Relaxed surfaces of Zr5Sb4 (P63/mcm)

Miller indices refer to the conventional cell with roughly a = 8.8 Å, c = 5.9 Å. A slab's termination, or an adsorbate's site, needn't be the most stable one. Unless it was free, the lattice is the bulk crystal's, which may come from another functional.

A (10-10) slab (16 Sb and 20 Zr atoms), relaxed in r2SCAN with the first 12 atoms held:
36
Lattice="5.9426 0 0 0 8.8211 0 0 0 28.134" pbc="T T F"
Sb 4.457 0.975 12.995
Zr 1.486 1.934 12.995
Sb 0 4.411 12.995
Sb 2.971 4.411 12.995
Zr 4.457 6.887 12.995
Sb 1.486 7.846 12.995
Zr 4.457 3.172 15.139
Zr 1.486 5.649 15.139
Zr 0 0 15.541
Zr 2.971 0 15.541
Sb 1.486 2.693 15.97
Sb 4.457 6.128 15.97
Zr 1.486 1.141 7.72
Sb 4.457 1.763 7.746
Sb 1.486 7.058 7.746
Zr 4.457 7.68 7.72
Zr 0 4.411 8.214
Zr 2.971 4.411 8.214
Sb 1.486 2.657 10.121
Sb 4.457 6.165 10.121
Zr 0 0 10.459
Zr 2.971 0 10.459
Zr 4.457 3.069 10.794
Zr 1.486 5.752 10.794
Sb 4.457 1.668 17.632
Sb 1.486 7.153 17.632
Zr 0 4.411 17.96
Zr 2.971 4.411 17.96
Zr 1.486 1.134 18.639
Zr 4.457 7.687 18.639
Zr 4.457 2.388 20.334
Zr 1.486 6.433 20.334
Sb 1.486 3.442 20.482
Sb 4.457 5.379 20.482
Sb 0 0 21.098
Sb 2.971 0 21.098

A (11-22) slab (40 Sb and 50 Zr atoms), relaxed in r2SCAN:
90
Lattice="10.6361 0 0 0 15.2786 0 0 0 28.4109" pbc="T T F"
Sb 10.292 0 7.779
Sb 10.545 7.639 8.535
Sb 4.951 0 8.698
Sb 2.53 2.968 8.968
Sb 2.53 12.311 8.968
Zr 8.504 5.712 9.164
Zr 8.504 9.567 9.164
Zr 7.833 0 9.303
Zr 10.165 2.561 9.418
Sb 7.128 3.094 9.369
Sb 7.128 12.184 9.369
Zr 10.165 12.717 9.418
Zr 2.228 0 9.451
Zr 4.813 5.046 9.481
Sb 6.351 7.639 9.525
Zr 4.813 10.233 9.481
Zr 1.291 5.42 9.985
Zr 1.291 9.859 9.985
Zr 4.722 2.142 10.99
Zr 4.722 13.137 10.99
Sb 10.355 0 11.093
Zr 9.067 7.639 11.517
Sb 9.677 4.65 11.608
Zr 4.239 7.639 11.581
Sb 9.677 10.628 11.608
Sb 6.502 0 11.702
Zr 6.582 5.113 11.734
Sb 1.323 7.639 11.688
Zr 6.582 10.166 11.734
Zr 1.277 2.52 11.79
Zr 1.277 12.759 11.79
Sb 3.516 4.638 12.061
Sb 3.516 10.641 12.061
Zr 8.449 2.114 12.248
Zr 8.449 13.164 12.248
Sb 2.989 0 12.397
Sb 6.719 7.639 13.389
Zr 1.09 5.523 13.706
Zr 1.09 9.755 13.706
Sb 6.026 2.955 13.869
Sb 6.026 12.324 13.869
Zr 0.543 0 14.051
Sb 8.301 0 14.205
Zr 2.983 2.519 14.205
Zr 8.301 5.093 14.205
Sb 2.983 7.639 14.205
Zr 8.301 10.186 14.205
Zr 2.983 12.76 14.205
Zr 5.423 0 14.36
Sb 10.576 2.955 14.542
Sb 10.576 12.324 14.542
Zr 4.875 5.523 14.705
Zr 4.875 9.755 14.705
Sb 9.883 7.639 15.022
Sb 2.976 0 16.014
Zr 8.153 2.114 16.163
Zr 8.153 13.164 16.163
Sb 2.449 4.638 16.35
Sb 2.449 10.641 16.35
Zr 4.689 2.52 16.62
Zr 4.689 12.759 16.62
Sb 10.1 0 16.709
Zr 10.019 5.113 16.677
Sb 4.642 7.639 16.723
Zr 10.019 10.166 16.677
Sb 6.924 4.65 16.803
Zr 1.727 7.639 16.83
Sb 6.924 10.628 16.803
Zr 7.535 7.639 16.894
Sb 6.246 0 17.318
Zr 1.244 2.142 17.421
Zr 1.244 13.137 17.421
Zr 4.674 5.42 18.426
Zr 4.674 9.859 18.426
Zr 1.152 5.046 18.93
Sb 10.251 7.639 18.886
Zr 1.152 10.233 18.93
Zr 3.737 0 18.96
Zr 6.437 2.561 18.993
Sb 9.474 3.094 19.042
Sb 9.474 12.184 19.042
Zr 6.437 12.717 18.993
Zr 8.768 0 19.108
Zr 8.097 5.712 19.247
Zr 8.097 9.567 19.247
Sb 3.435 2.968 19.443
Sb 3.435 12.311 19.443
Sb 1.015 0 19.712
Sb 6.056 7.639 19.876
Sb 6.309 0 20.632

A (10-11) slab (48 Sb and 60 Zr atoms), relaxed in r2SCAN:
108
Lattice="10.6361 0 0 3.3203 16.0539 0 0 0 29.0717" pbc="T T F"
Sb 3.567 15.797 7.003
Zr 12.168 14.146 8.041
Sb 6.834 0.104 8.092
Zr 5.294 6.114 8.109
Sb 3.238 8.128 8.106
Sb 9.854 3.501 8.612
Zr 1.596 5.593 8.552
Sb 6.156 11.49 8.633
Zr 8.519 13.621 8.563
Sb 3.865 3.75 8.992
Sb 10.818 11.737 8.981
Zr 4.963 14.123 8.96
Zr 8.539 6.075 9.053
Zr 6.852 3.233 9.178
Zr 3.154 11.179 9.207
Sb 8.61 8.848 9.259
Sb 1.741 0.873 9.354
Zr 9.505 0.769 9.786
Zr 11.515 8.641 9.808
Zr 4.58 0.595 9.851
Zr 5.806 8.759 9.909
Sb 6.304 5.897 10.733
Zr 3.279 6.365 10.704
Sb 13.319 13.931 10.651
Zr 10.255 14.374 10.694
Zr 1.436 3.391 10.897
Zr 8.397 11.359 10.858
Sb 10.811 6.028 11.073
Sb 7.181 14.035 11.111
Sb 7.061 1.271 11.499
Zr 8.574 3.912 11.469
Sb 3.353 9.307 11.54
Zr 4.912 11.926 11.467
Zr 12.116 11.72 12.048
Sb 3.224 1.512 12.131
Zr 5.148 3.649 12.066
Sb 10.215 9.557 12.138
Zr 8.396 7.392 12.228
Zr 4.744 15.39 12.245
Sb 10.302 1.72 12.791
Sb 6.637 9.756 12.816
Zr 4.938 7.148 13.041
Zr 11.928 15.154 13.022
Sb 2.707 5.002 13.345
Zr 12.099 7.67 13.388
Sb 9.68 13.026 13.359
Zr 8.462 15.693 13.378
Zr 10.288 4.652 13.757
Zr 6.621 12.68 13.77
Sb 7.258 5.218 13.904
Sb 3.585 13.235 13.903
Zr 7.862 2.206 14.38
Zr 4.206 10.237 14.409
Sb 4.976 2.259 14.539
Sb 11.963 10.307 14.533
Zr 2.097 2.329 14.663
Zr 9.077 10.361 14.692
Sb 9.681 7.348 15.167
Sb 6.038 15.385 15.168
Zr 6.651 7.914 15.315
Zr 13.638 15.94 15.302
Zr 4.84 4.896 15.683
Sb 3.596 7.564 15.727
Zr 11.797 12.927 15.694
Sb 10.58 15.594 15.713
Zr 1.365 5.418 16.03
Zr 8.331 13.466 16.049
Sb 10.302 2.81 16.256
Sb 6.637 10.846 16.281
Zr 8.543 5.174 16.844
Zr 4.879 13.23 16.827
Sb 6.725 3.009 16.934
Sb 3.079 11.054 16.94
Zr 4.824 0.846 17.024
Zr 11.791 8.917 17.006
Sb 2.95 3.259 17.532
Zr 1.391 0.641 17.604
Zr 8.365 8.654 17.603
Sb 9.878 11.295 17.572
Sb 6.128 6.538 17.999
Sb 13.078 14.585 17.96
Zr 8.542 1.207 18.214
Zr 4.867 9.176 18.175
Sb 10.635 6.669 18.339
Zr 3.024 6.201 18.368
Zr 10.004 14.246 18.377
Sb 6.941 14.689 18.421
Zr 11.133 3.807 19.163
Zr 12.359 11.971 19.221
Zr 5.424 3.925 19.264
Zr 7.434 11.798 19.286
Sb 4.562 11.693 19.718
Sb 8.329 3.719 19.813
Zr 3.149 1.387 19.864
Zr 10.087 9.333 19.894
Zr 8.4 6.491 20.019
Sb 6.121 0.829 20.09
Sb 2.438 8.816 20.08
Zr 4.661 14.497 20.112
Sb 10.783 1.076 20.439
Zr 4.707 6.973 20.519
Sb 7.085 9.065 20.46
Zr 11.74 14.999 20.509
Sb 3.065 4.438 20.966
Zr 11.645 6.452 20.963
Sb 10.105 12.462 20.98
Zr 8.091 14.474 21.031
Sb 6.057 12.823 22.069

A (11-20) slab (24 Sb and 30 Zr atoms), relaxed in r2SCAN:
54
Lattice="5.9426 0 0 0 15.2786 0 0 0 27.6894" pbc="T T F"
Zr 1.486 0 7.858
Sb 4.457 4.311 7.889
Sb 4.457 10.968 7.889
Sb 4.457 0 8.212
Zr 1.486 5.142 8.448
Zr 1.486 10.137 8.448
Sb 0.008 7.639 8.875
Sb 2.964 7.639 8.875
Zr 0.034 2.42 9.607
Zr 2.938 2.42 9.607
Zr 0.034 12.858 9.607
Zr 2.938 12.858 9.607
Sb 1.486 0 10.639
Zr 4.457 5.672 10.623
Zr 4.457 9.607 10.623
Sb 1.486 4.687 11.217
Sb 1.486 10.592 11.217
Zr 4.457 0 11.322
Zr 1.486 7.639 11.671
Sb 4.457 3.092 12.117
Sb 4.457 12.187 12.117
Zr 1.486 2.204 12.71
Zr 1.486 13.075 12.71
Sb 4.457 7.639 12.871
Sb 0 0 13.845
Sb 2.971 0 13.845
Zr 0 5.176 13.845
Zr 2.971 5.176 13.845
Zr 0 10.103 13.845
Zr 2.971 10.103 13.845
Sb 1.486 7.639 14.819
Zr 4.457 2.204 14.98
Zr 4.457 13.075 14.98
Sb 1.486 3.092 15.572
Sb 1.486 12.187 15.572
Zr 4.457 7.639 16.018
Zr 1.486 0 16.368
Sb 4.457 4.687 16.472
Sb 4.457 10.592 16.472
Sb 4.457 0 17.05
Zr 1.486 5.672 17.066
Zr 1.486 9.607 17.066
Zr 3.005 2.42 18.082
Zr 5.909 2.42 18.082
Zr 3.005 12.858 18.082
Zr 5.909 12.858 18.082
Sb 2.979 7.639 18.815
Sb 5.935 7.639 18.815
Zr 4.457 5.142 19.242
Zr 4.457 10.137 19.242
Sb 1.486 0 19.477
Zr 4.457 0 19.832
Sb 1.486 4.311 19.8
Sb 1.486 10.968 19.8
